Relaxed point defects in NbSi2 (P6222)

Each is one defect in a periodic cell, named by the atoms that it adds and removes. Nearby atoms may have rearranged, and its site needn't be the most stable one. Unless it was free, the lattice is the bulk crystal's, which may come from another functional.

As in place of one Nb atom (AsNb23Si48), relaxed in LDA:
72
Lattice="4.7451 8.2188 0 4.7451 -8.2188 0 0 0 -13.0677" pbc="T T T"
Nb 4.747 -4.096 -13.066
Si 2.376 -2.766 -13.066
Si 2.377 3.067 -13.066
Si 4.616 -6.817 -13.032
Si 4.741 -1.343 -13.042
Si 3.517 -4.778 -10.887
Si 6.008 -3.451 -10.885
Nb 3.581 -2.077 -10.856
Si 1.248 -0.708 -10.875
Si 5.917 -0.678 -10.874
Si 8.37 0.64 -10.871
Nb 1.228 2.044 -10.923
Nb 5.936 2.041 -10.88
Si 3.552 3.455 -10.864
Si 6.001 4.756 -10.881
Nb 3.599 6.163 -10.888
Si 3.623 0.597 -10.827
Si 5.99 -4.788 -8.715
Si 3.521 -3.471 -8.698
Nb 5.945 -2.071 -8.703
Si 3.615 -0.694 -8.675
Si 8.371 -0.673 -8.703
Si 1.143 0.645 -8.72
Si 5.89 0.648 -8.7
Nb 3.568 2.042 -8.701
Nb 8.308 2.039 -8.713
Si 5.984 3.434 -8.702
Si 3.52 4.763 -8.705
Nb 5.938 6.143 -8.692
Si 4.751 -6.919 -6.54
Nb 4.751 -4.129 -6.534
Si 2.376 -2.823 -6.533
Si 7.121 -2.82 -6.532
Si 4.753 -1.333 -6.533
Nb 2.376 -0.012 -6.533
Nb 7.121 -0.018 -6.532
Si 4.746 1.3 -6.525
Si 2.376 2.784 -6.533
Si 7.121 2.778 -6.533
Nb 4.746 4.09 -6.531
Si 4.744 6.886 -6.532
Si 3.513 -4.785 -4.363
Si 5.977 -3.456 -4.36
Nb 3.559 -2.076 -4.373
Si 1.138 -0.695 -4.39
Si 5.871 -0.673 -4.362
Si 8.352 0.647 -4.364
Nb 1.184 2.042 -4.364
Nb 5.934 2.039 -4.352
Si 5.976 4.747 -4.366
Nb 3.552 6.147 -4.362
Si 3.609 0.644 -4.345
Si 3.507 3.43 -4.35
Si 5.946 -4.764 -2.202
Si 3.496 -3.462 -2.184
Nb 5.898 -2.056 -2.178
Si 3.503 -0.709 -2.19
Si 8.327 -0.678 -2.19
Si 1.127 0.597 -2.241
Si 5.873 0.64 -2.195
Nb 8.306 2.041 -2.185
Si 5.981 3.44 -2.179
Si 3.49 4.767 -2.18
Nb 5.917 6.142 -2.209
Nb 3.524 2.042 -2.142
Si 7.121 -2.693 0.001
Nb 7.122 0 0.001
As 2.374 0.604 0
Si 4.88 1.4 -0.033
Si 7.121 2.846 0.001
Nb 4.751 4.122 0.001
Si 4.757 6.874 -0.022

As in place of one Si atom (AsNb24Si47), relaxed in LDA:
72
Lattice="4.7451 8.2188 0 4.7451 -8.2188 0 0 0 -13.0677" pbc="T T T"
Si 7.111 -2.789 -13.066
Nb 7.123 0.003 -13.066
Si 2.413 2.826 -13.062
Si 3.501 -4.755 -10.883
Si 5.977 -3.452 -10.888
Nb 3.559 -2.053 -10.891
Nb 8.3 -2.051 -10.888
Si 1.145 -0.665 -10.883
Si 5.874 -0.66 -10.891
Si 3.606 0.658 -10.892
Nb 1.186 2.055 -10.897
Nb 5.933 2.052 -10.888
Si 3.518 3.456 -10.882
Si 5.979 4.767 -10.888
Si 8.312 0.631 -10.83
Nb 3.558 -6.16 -8.707
Si 5.979 -4.766 -8.714
Si 3.511 -3.447 -8.71
Nb 5.93 -2.056 -8.71
Si 3.607 -0.656 -8.713
Si 8.349 -0.669 -8.695
Si 1.14 0.662 -8.713
Si 5.882 0.657 -8.708
Nb 3.559 2.054 -8.713
Si 5.979 3.451 -8.71
Si 3.509 4.767 -8.709
Nb 5.93 6.165 -8.711
Si 4.745 -6.903 -6.534
Nb 4.745 -4.109 -6.534
Si 2.374 -2.794 -6.535
Si 7.116 -2.794 -6.533
Si 4.745 -1.312 -6.534
Nb 2.373 0.002 -6.537
Nb 7.117 0.002 -6.531
Si 4.745 1.318 -6.534
Si 2.374 2.797 -6.536
Si 7.116 2.797 -6.531
Nb 4.745 4.112 -6.534
Si 4.745 6.903 -6.534
Nb 5.932 -6.16 -4.361
Si 3.511 -4.766 -4.354
Si 5.979 -3.447 -4.358
Nb 3.56 -2.056 -4.357
Si 1.141 -0.669 -4.373
Si 5.883 -0.656 -4.355
Si 3.608 0.657 -4.359
Si 8.35 0.662 -4.355
Nb 5.931 2.054 -4.355
Si 3.512 3.451 -4.358
Si 5.981 4.767 -4.358
Nb 3.561 6.165 -4.356
Nb 3.559 -6.164 -2.171
Si 5.989 -4.755 -2.185
Si 3.514 -3.452 -2.18
Nb 1.191 -2.051 -2.18
Nb 5.931 -2.053 -2.177
Si 3.616 -0.66 -2.176
Si 8.346 -0.665 -2.185
Si 1.178 0.631 -2.238
Si 5.885 0.658 -2.176
Nb 3.557 2.052 -2.18
Si 5.972 3.456 -2.186
Si 3.511 4.767 -2.179
As 4.745 -6.907 0
Nb 4.745 -4.117 0
Si 2.38 -2.789 -0.002
Si 4.745 -1.312 0
Nb 2.367 0.003 -0.002
Si 4.745 1.308 0
Si 7.077 2.826 -0.005
Nb 4.745 4.114 0
Si 4.745 6.842 0
